Relaxed structures: R-3m PdCoO2(0001) on P4/nmm TmOI(001)

15 cells of PdCoO2(0001) on 7 of TmOI(001), with [2-1-10] along [120]; the film is strained by +2.4% and −1.5% in the plane and +0.1% along its normal. The learned potential PET-MAD placed the film on the substrate, for up to three pairs of terminations. DFT then relaxed up to 6 Å on each side of the interface, with the rest of the substrate held and the rest of the film rigid, and the same atoms of each slab alone.

The interface (30 Co, 28 I, 88 O, 30 Pd and 28 Tm atoms), relaxed in r2SCAN+rVV10:
204
Lattice="3.8527 7.7054 0 -11.5582 3.8527 0 0 0 40.96" pbc="T T F"
I -9.633 3.851 6.709
I -5.78 3.851 6.709
I -1.927 3.851 6.709
I 1.925 3.851 6.709
I -5.78 7.704 6.709
I -1.927 7.704 6.709
I 1.925 7.704 6.709
Tm -3.852 1.924 8.629
Tm 0.001 1.924 8.629
Tm -7.705 5.777 8.629
Tm -3.852 5.777 8.629
Tm 0.001 5.777 8.629
Tm -7.705 9.63 8.629
Tm -3.852 9.63 8.629
O -1.926 1.925 9.745
O -7.704 3.851 9.745
O -3.851 3.851 9.745
O 0.001 3.851 9.745
O -9.631 5.777 9.745
O -5.778 5.777 9.745
O -1.926 5.777 9.745
O 1.927 5.777 9.745
O -7.704 7.704 9.745
O -3.851 7.704 9.745
O 0.001 7.704 9.745
O -5.778 9.63 9.745
O -1.926 9.63 9.745
O -7.704 11.557 9.745
Tm -9.632 3.853 10.857
Tm -5.779 3.853 10.857
Tm -1.926 3.853 10.857
Tm 1.926 3.853 10.857
Tm -5.779 7.705 10.857
Tm -1.926 7.705 10.857
Tm 1.926 7.705 10.857
I -3.853 1.926 12.749
I 0 1.926 12.749
I -7.705 5.779 12.749
I -3.853 5.779 12.749
I 0 5.779 12.749
I -7.705 9.632 12.749
I -3.853 9.632 12.749
I -9.632 3.853 15.986
I -5.779 3.853 15.986
I -1.926 3.853 15.986
I 1.926 3.853 15.986
I -5.779 7.705 15.986
I -1.926 7.705 15.986
I 1.926 7.705 15.986
Tm -3.853 1.925 17.893
Tm 0.001 1.931 17.899
Tm -7.708 5.78 17.905
Tm -3.857 5.78 17.899
Tm 0 5.782 17.9
Tm -7.708 9.63 17.901
Tm -3.86 9.634 17.9
O 0 0.004 18.956
O -1.927 1.931 18.962
O -7.709 3.848 18.964
O -3.856 3.851 18.956
O -0.005 3.856 18.967
O -9.634 5.781 18.961
O -5.779 5.775 18.966
O -1.93 5.783 18.967
O 1.925 5.782 18.952
O -7.705 7.705 18.972
O -3.856 7.706 18.964
O -0.003 7.712 18.96
O -5.782 9.629 18.97
O -1.93 9.631 18.958
Tm -5.78 3.844 20.027
Tm -9.638 3.855 20.026
Tm -1.937 3.853 20.016
Tm 1.922 3.856 20.037
Tm -5.774 7.703 20.031
Tm -1.929 7.715 20.02
Tm 1.929 7.71 20.026
I -7.721 5.751 21.847
I 0.028 5.812 21.844
I -3.865 1.94 21.939
I -0.001 1.955 21.935
I -3.85 5.752 21.925
I -7.725 9.65 21.863
I -3.867 9.593 21.976
Pd -2.002 0.809 24.245
Pd -9.47 7.585 24.225
Pd -6.394 2.982 24.263
Pd -3.557 3.113 24.315
Pd -0.757 3.424 24.275
Pd -10.782 5.034 24.32
Pd -5.003 5.534 24.316
Pd -2.315 5.786 24.286
Pd -6.589 7.827 24.258
Pd -3.795 8.178 24.309
Pd -0.966 8.376 24.276
Pd -5.328 10.457 24.269
Pd -7.881 5.332 24.358
Pd 0.474 5.988 24.35
Pd -8.137 10.079 24.35
O -2.027 0.887 26.377
O -6.389 2.953 26.375
O -3.564 3.214 26.376
O -0.745 3.466 26.374
O -10.753 4.992 26.375
O -7.936 5.255 26.377
O -5.119 5.508 26.377
O -2.277 5.77 26.379
O 0.543 6.028 26.374
O -9.475 7.572 26.375
O -6.649 7.828 26.378
O -3.826 8.078 26.378
O -1.005 8.333 26.374
O -8.195 10.139 26.376
O -5.369 10.396 26.377
Co -0.562 0.211 27.333
Co -4.925 2.265 27.327
Co -2.094 2.521 27.328
Co 0.735 2.781 27.326
Co -9.293 4.312 27.335
Co -6.463 4.571 27.335
Co -3.636 4.835 27.332
Co -0.816 5.088 27.332
Co 2.012 5.342 27.332
Co -8.007 6.891 27.331
Co -5.185 7.143 27.331
Co -2.352 7.399 27.333
Co 0.474 7.663 27.331
Co -6.717 9.455 27.33
Co -3.894 9.714 27.327
O -3.451 1.583 28.287
O -0.624 1.839 28.287
O -7.817 3.635 28.29
O -4.99 3.894 28.289
O -2.165 4.153 28.288
O 0.66 4.406 28.288
O -9.358 5.948 28.289
O -6.535 6.205 28.29
O -3.709 6.463 28.29
O -0.88 6.72 28.291
O 1.943 6.978 28.29
O -8.075 8.517 28.288
O -5.248 8.773 28.287
O -2.422 9.032 28.287
O -6.79 11.086 28.29
Pd -3.458 1.583 30.285
Pd -0.632 1.84 30.285
Pd -7.824 3.638 30.285
Pd -4.999 3.895 30.285
Pd -2.173 4.152 30.285
Pd 0.652 4.408 30.285
Pd -9.365 5.949 30.285
Pd -6.54 6.206 30.285
Pd -3.714 6.463 30.285
Pd -0.889 6.72 30.285
Pd 1.936 6.977 30.285
Pd -8.081 8.518 30.285
Pd -5.255 8.775 30.285
Pd -2.43 9.032 30.285
Pd -6.797 11.086 30.285
O -3.466 1.585 32.248
O -0.641 1.842 32.248
O -7.832 3.64 32.248
O -5.007 3.897 32.248
O -2.182 4.154 32.248
O 0.644 4.411 32.248
O -9.374 5.952 32.248
O -6.548 6.209 32.248
O -3.723 6.465 32.248
O -0.897 6.722 32.248
O 1.928 6.979 32.248
O -8.089 8.52 32.248
O -5.264 8.777 32.248
O -2.439 9.034 32.248
O -6.805 11.089 32.248
Co -1.994 0.906 33.23
Co -6.36 2.961 33.23
Co -3.535 3.217 33.23
Co -0.71 3.474 33.23
Co -10.727 5.015 33.23
Co -7.902 5.272 33.23
Co -5.076 5.529 33.23
Co -2.251 5.786 33.23
Co 0.575 6.043 33.23
Co -9.443 7.584 33.23
Co -6.617 7.841 33.23
Co -3.792 8.097 33.23
Co -0.967 8.354 33.23
Co -8.158 10.152 33.23
Co -5.333 10.409 33.23
O -0.527 0.223 34.092
O -4.894 2.278 34.092
O -2.068 2.535 34.092
O 0.757 2.791 34.092
O -9.26 4.332 34.092
O -6.435 4.589 34.092
O -3.609 4.846 34.092
O -0.784 5.103 34.092
O 2.041 5.36 34.092
O -7.976 6.901 34.092
O -5.151 7.158 34.092
O -2.325 7.415 34.092
O 0.5 7.672 34.092
O -6.692 9.47 34.092
O -3.866 9.726 34.092

The strained slab of R-3m PdCoO2(0001) alone (30 Co, 60 O and 30 Pd atoms), relaxed in r2SCAN+rVV10:
120
Lattice="3.8527 7.7054 0 -11.5582 3.8527 0 0 0 23.04" pbc="T T F"
Pd -1.995 0.899 6.633
Pd -6.362 2.954 6.633
Pd -3.537 3.211 6.633
Pd -0.711 3.468 6.633
Pd -10.728 5.009 6.633
Pd -7.903 5.266 6.633
Pd -5.078 5.523 6.633
Pd -2.252 5.779 6.633
Pd 0.573 6.036 6.633
Pd -9.444 7.577 6.633
Pd -6.619 7.834 6.633
Pd -3.793 8.091 6.633
Pd -0.968 8.348 6.633
Pd -8.16 10.146 6.633
Pd -5.334 10.403 6.633
O -2.029 0.891 8.677
O -6.396 2.946 8.677
O -3.57 3.203 8.677
O -0.745 3.46 8.677
O -10.762 5.001 8.677
O -7.937 5.258 8.677
O -5.111 5.515 8.677
O -2.286 5.771 8.677
O 0.539 6.028 8.677
O -9.478 7.569 8.677
O -6.652 7.826 8.677
O -3.827 8.083 8.677
O -1.002 8.34 8.677
O -8.193 10.138 8.677
O -5.368 10.395 8.677
Co -0.558 0.209 9.63
Co -4.925 2.264 9.63
Co -2.099 2.521 9.63
Co 0.726 2.778 9.63
Co -9.291 4.319 9.63
Co -6.465 4.575 9.63
Co -3.64 4.832 9.63
Co -0.815 5.089 9.63
Co 2.01 5.346 9.63
Co -8.007 6.887 9.63
Co -5.181 7.144 9.63
Co -2.356 7.401 9.63
Co 0.469 7.658 9.63
Co -6.722 9.456 9.63
Co -3.897 9.713 9.63
O -3.453 1.582 10.589
O -0.627 1.839 10.589
O -7.819 3.637 10.589
O -4.994 3.894 10.589
O -2.168 4.151 10.589
O 0.657 4.407 10.589
O -9.36 5.948 10.589
O -6.535 6.205 10.589
O -3.709 6.462 10.589
O -0.884 6.719 10.589
O 1.941 6.976 10.589
O -8.076 8.517 10.589
O -5.251 8.774 10.589
O -2.425 9.03 10.589
O -6.792 11.085 10.589
Pd -3.459 1.582 12.59
Pd -0.633 1.839 12.59
Pd -7.825 3.637 12.59
Pd -5 3.894 12.59
Pd -2.175 4.15 12.59
Pd 0.651 4.407 12.59
Pd -9.366 5.948 12.59
Pd -6.541 6.205 12.59
Pd -3.716 6.462 12.59
Pd -0.89 6.719 12.59
Pd 1.935 6.976 12.59
Pd -8.082 8.517 12.59
Pd -5.257 8.774 12.59
Pd -2.431 9.03 12.59
Pd -6.798 11.085 12.59
O -3.467 1.584 14.554
O -0.642 1.841 14.554
O -7.834 3.639 14.554
O -5.008 3.896 14.554
O -2.183 4.153 14.554
O 0.642 4.41 14.554
O -9.375 5.951 14.554
O -6.549 6.207 14.554
O -3.724 6.464 14.554
O -0.899 6.721 14.554
O 1.927 6.978 14.554
O -8.091 8.519 14.554
O -5.265 8.776 14.554
O -2.44 9.033 14.554
O -6.806 11.088 14.554
Co -1.995 0.905 15.535
Co -6.362 2.959 15.535
Co -3.536 3.216 15.535
Co -0.711 3.473 15.535
Co -10.728 5.014 15.535
Co -7.903 5.271 15.535
Co -5.077 5.528 15.535
Co -2.252 5.785 15.535
Co 0.573 6.042 15.535
Co -9.444 7.583 15.535
Co -6.618 7.839 15.535
Co -3.793 8.096 15.535
Co -0.968 8.353 15.535
Co -8.159 10.151 15.535
Co -5.334 10.408 15.535
O -0.528 0.222 16.397
O -4.895 2.276 16.397
O -2.07 2.533 16.397
O 0.756 2.79 16.397
O -9.261 4.331 16.397
O -6.436 4.588 16.397
O -3.611 4.845 16.397
O -0.785 5.102 16.397
O 2.04 5.359 16.397
O -7.977 6.9 16.397
O -5.152 7.157 16.397
O -2.326 7.413 16.397
O 0.499 7.67 16.397
O -6.693 9.468 16.397
O -3.868 9.725 16.397

The interface (30 Co, 28 I, 88 O, 30 Pd and 28 Tm atoms), relaxed in r2SCAN+rVV10:
204
Lattice="3.8527 7.7054 0 -11.5582 3.8527 0 0 0 43.2" pbc="T T F"
I -9.633 3.851 7.573
I -5.78 3.851 7.573
I -1.927 3.851 7.573
I 1.925 3.851 7.573
I -5.78 7.704 7.573
I -1.927 7.704 7.573
I 1.925 7.704 7.573
Tm -3.852 1.924 9.493
Tm 0.001 1.924 9.493
Tm -7.705 5.777 9.493
Tm -3.852 5.777 9.493
Tm 0.001 5.777 9.493
Tm -7.705 9.63 9.493
Tm -3.852 9.63 9.493
O -1.926 1.925 10.608
O -7.704 3.851 10.608
O -3.851 3.851 10.608
O 0.001 3.851 10.608
O -9.631 5.777 10.608
O -5.778 5.777 10.608
O -1.926 5.777 10.608
O 1.927 5.777 10.608
O -7.704 7.704 10.608
O -3.851 7.704 10.608
O 0.001 7.704 10.608
O -5.778 9.63 10.608
O -1.926 9.63 10.608
O -7.704 11.557 10.608
Tm -9.632 3.853 11.72
Tm -5.779 3.853 11.72
Tm -1.926 3.853 11.72
Tm 1.926 3.853 11.72
Tm -5.779 7.705 11.72
Tm -1.926 7.705 11.72
Tm 1.926 7.705 11.72
I -3.853 1.926 13.613
I 0 1.926 13.613
I -7.705 5.779 13.613
I -3.853 5.779 13.613
I 0 5.779 13.613
I -7.705 9.632 13.613
I -3.853 9.632 13.613
I -9.632 3.853 16.85
I -5.779 3.853 16.85
I -1.926 3.853 16.85
I 1.926 3.853 16.85
I -5.779 7.705 16.85
I -1.926 7.705 16.85
I 1.926 7.705 16.85
Tm -3.853 1.927 18.771
Tm 0 1.927 18.77
Tm -7.705 5.781 18.769
Tm -3.854 5.779 18.77
Tm 0 5.78 18.77
Tm -7.704 9.634 18.769
Tm -3.853 9.631 18.769
O 0.001 0.001 19.822
O -5.78 1.926 19.822
O -1.926 1.927 19.824
O -7.705 3.853 19.818
O -3.853 3.853 19.822
O 0 3.854 19.821
O -9.631 5.78 19.82
O -5.78 5.78 19.821
O -1.927 5.779 19.821
O 1.927 5.781 19.82
O -7.705 7.707 19.82
O -3.853 7.705 19.823
O 0 7.706 19.822
O -5.778 9.632 19.821
Tm -9.629 3.853 20.889
Tm -5.782 3.854 20.889
Tm -1.926 3.855 20.89
Tm 1.928 3.855 20.888
Tm -5.78 7.706 20.891
Tm -1.928 7.705 20.89
Tm 1.927 7.704 20.89
I -3.862 1.927 22.771
I 0.011 1.929 22.77
I -7.707 5.781 22.773
I -3.858 5.77 22.773
I 0 5.778 22.771
I -7.701 9.64 22.772
I -3.85 9.637 22.78
O -3.318 1.71 25.809
O -0.497 1.966 25.81
O -10.514 3.508 25.78
O -7.687 3.765 25.784
O -4.86 4.022 25.778
O -2.037 4.278 25.775
O 0.789 4.533 25.787
O -9.23 6.075 25.786
O -6.401 6.333 25.787
O -3.576 6.593 25.802
O -0.751 6.849 25.791
O 2.073 7.103 25.777
O -7.945 8.642 25.798
O -5.121 8.9 25.785
O -2.291 9.159 25.783
Co -1.853 1.02 26.683
Co -6.221 3.082 26.674
Co -3.396 3.343 26.68
Co -0.571 3.599 26.681
Co -10.585 5.133 26.681
Co -7.762 5.392 26.68
Co -4.935 5.648 26.679
Co -2.109 5.904 26.678
Co 0.715 6.163 26.681
Co -9.304 7.702 26.678
Co -6.477 7.96 26.678
Co -3.652 8.223 26.679
Co -0.828 8.476 26.682
Co -8.019 10.274 26.681
Co -5.193 10.53 26.675
O -0.381 0.34 27.659
O -4.751 2.404 27.657
O -1.923 2.659 27.658
O 0.905 2.914 27.657
O -9.115 4.453 27.655
O -6.287 4.711 27.653
O -3.462 4.967 27.656
O -0.64 5.225 27.657
O 2.186 5.482 27.656
O -7.83 7.021 27.657
O -5.006 7.281 27.657
O -2.178 7.538 27.656
O 0.648 7.791 27.659
O -6.544 9.592 27.654
O -3.72 9.851 27.654
Pd -0.391 0.341 29.636
Pd -4.759 2.399 29.634
Pd -1.932 2.656 29.635
Pd 0.894 2.912 29.635
Pd -9.124 4.452 29.634
Pd -6.298 4.71 29.633
Pd -3.473 4.966 29.635
Pd -0.649 5.222 29.635
Pd 2.177 5.479 29.634
Pd -7.839 7.021 29.634
Pd -5.014 7.279 29.634
Pd -2.188 7.537 29.634
Pd 0.638 7.791 29.636
Pd -6.555 9.59 29.633
Pd -3.73 9.847 29.633
O -0.398 0.341 31.636
O -4.765 2.396 31.636
O -1.939 2.653 31.636
O 0.886 2.91 31.636
O -9.131 4.451 31.636
O -6.306 4.708 31.636
O -3.481 4.965 31.636
O -0.655 5.221 31.636
O 2.17 5.478 31.636
O -7.847 7.019 31.636
O -5.022 7.276 31.636
O -2.196 7.533 31.636
O 0.629 7.79 31.636
O -6.563 9.588 31.636
O -3.737 9.845 31.636
Co -3.293 1.715 32.587
Co -0.467 1.972 32.587
Co -10.484 3.513 32.587
Co -7.659 3.77 32.587
Co -4.834 4.027 32.587
Co -2.008 4.284 32.587
Co 0.817 4.541 32.587
Co -9.2 6.082 32.587
Co -6.375 6.339 32.587
Co -3.549 6.595 32.587
Co -0.724 6.852 32.587
Co 2.101 7.109 32.587
Co -7.916 8.65 32.587
Co -5.091 8.907 32.587
Co -2.265 9.164 32.587
O -1.821 1.034 33.522
O -6.187 3.089 33.522
O -3.362 3.346 33.522
O -0.536 3.603 33.522
O -10.554 5.144 33.522
O -7.728 5.401 33.522
O -4.903 5.657 33.522
O -2.078 5.914 33.522
O 0.748 6.171 33.522
O -9.269 7.712 33.522
O -6.444 7.969 33.522
O -3.619 8.226 33.522
O -0.793 8.483 33.522
O -7.985 10.281 33.522
O -5.16 10.537 33.522
Pd -1.818 1.042 35.583
Pd -6.184 3.097 35.583
Pd -3.359 3.354 35.583
Pd -0.534 3.611 35.583
Pd -10.551 5.152 35.583
Pd -7.725 5.409 35.583
Pd -4.9 5.666 35.583
Pd -2.075 5.922 35.583
Pd 0.751 6.179 35.583
Pd -9.267 7.72 35.583
Pd -6.441 7.977 35.583
Pd -3.616 8.234 35.583
Pd -0.791 8.491 35.583
Pd -7.982 10.289 35.583
Pd -5.157 10.546 35.583

The strained slab of R-3m PdCoO2(0001) alone (30 Co, 60 O and 30 Pd atoms), relaxed in r2SCAN+rVV10:
120
Lattice="3.8527 7.7054 0 -11.5582 3.8527 0 0 0 23.04" pbc="T T F"
O -3.317 1.71 6.616
O -0.492 1.967 6.616
O -10.509 3.508 6.616
O -7.683 3.765 6.616
O -4.858 4.022 6.616
O -2.033 4.279 6.616
O 0.792 4.535 6.616
O -9.225 6.077 6.616
O -6.4 6.333 6.616
O -3.574 6.59 6.615
O -0.749 6.847 6.615
O 2.077 7.104 6.616
O -7.941 8.645 6.616
O -5.115 8.902 6.616
O -2.29 9.159 6.616
Co -1.852 1.026 7.494
Co -6.218 3.081 7.494
Co -3.393 3.338 7.494
Co -0.567 3.595 7.494
Co -10.584 5.136 7.494
Co -7.759 5.393 7.494
Co -4.934 5.65 7.494
Co -2.108 5.907 7.494
Co 0.717 6.163 7.494
Co -9.3 7.705 7.494
Co -6.475 7.961 7.494
Co -3.649 8.218 7.494
Co -0.824 8.475 7.494
Co -8.016 10.273 7.494
Co -5.19 10.53 7.494
O -0.379 0.345 8.473
O -4.745 2.4 8.473
O -1.92 2.657 8.473
O 0.906 2.914 8.473
O -9.112 4.455 8.473
O -6.286 4.712 8.473
O -3.461 4.969 8.473
O -0.635 5.225 8.473
O 2.19 5.482 8.473
O -7.827 7.023 8.473
O -5.002 7.28 8.473
O -2.176 7.537 8.473
O 0.649 7.794 8.473
O -6.543 9.592 8.473
O -3.717 9.848 8.473
Pd -0.388 0.342 10.45
Pd -4.755 2.397 10.45
Pd -1.929 2.654 10.45
Pd 0.896 2.911 10.45
Pd -9.121 4.452 10.45
Pd -6.296 4.709 10.45
Pd -3.47 4.965 10.45
Pd -0.645 5.222 10.45
Pd 2.18 5.479 10.45
Pd -7.837 7.02 10.45
Pd -5.011 7.277 10.45
Pd -2.186 7.534 10.45
Pd 0.639 7.791 10.45
Pd -6.553 9.589 10.45
Pd -3.727 9.846 10.45
O -0.395 0.339 12.452
O -4.762 2.394 12.452
O -1.936 2.651 12.452
O 0.889 2.908 12.452
O -9.128 4.449 12.452
O -6.303 4.706 12.452
O -3.477 4.962 12.452
O -0.652 5.219 12.452
O 2.173 5.476 12.452
O -7.844 7.017 12.452
O -5.018 7.274 12.452
O -2.193 7.531 12.452
O 0.632 7.788 12.452
O -6.56 9.586 12.452
O -3.734 9.842 12.452
Co -3.289 1.713 13.403
Co -0.464 1.97 13.403
Co -10.481 3.511 13.403
Co -7.656 3.768 13.403
Co -4.83 4.025 13.403
Co -2.005 4.282 13.403
Co 0.82 4.538 13.403
Co -9.197 6.079 13.403
Co -6.372 6.336 13.403
Co -3.546 6.593 13.403
Co -0.721 6.85 13.403
Co 2.104 7.107 13.403
Co -7.913 8.648 13.403
Co -5.087 8.905 13.403
Co -2.262 9.162 13.403
O -1.817 1.032 14.338
O -6.184 3.087 14.338
O -3.358 3.344 14.338
O -0.533 3.6 14.338
O -10.55 5.141 14.338
O -7.725 5.398 14.338
O -4.9 5.655 14.338
O -2.074 5.912 14.338
O 0.751 6.169 14.338
O -9.266 7.71 14.338
O -6.441 7.967 14.338
O -3.615 8.224 14.338
O -0.79 8.48 14.338
O -7.982 10.278 14.338
O -5.156 10.535 14.338
Pd -1.815 1.04 16.399
Pd -6.181 3.095 16.399
Pd -3.356 3.352 16.399
Pd -0.53 3.609 16.399
Pd -10.548 5.15 16.399
Pd -7.722 5.407 16.399
Pd -4.897 5.663 16.399
Pd -2.072 5.92 16.399
Pd 0.754 6.177 16.399
Pd -9.263 7.718 16.399
Pd -6.438 7.975 16.399
Pd -3.613 8.232 16.399
Pd -0.787 8.489 16.399
Pd -7.979 10.287 16.399
Pd -5.154 10.544 16.399
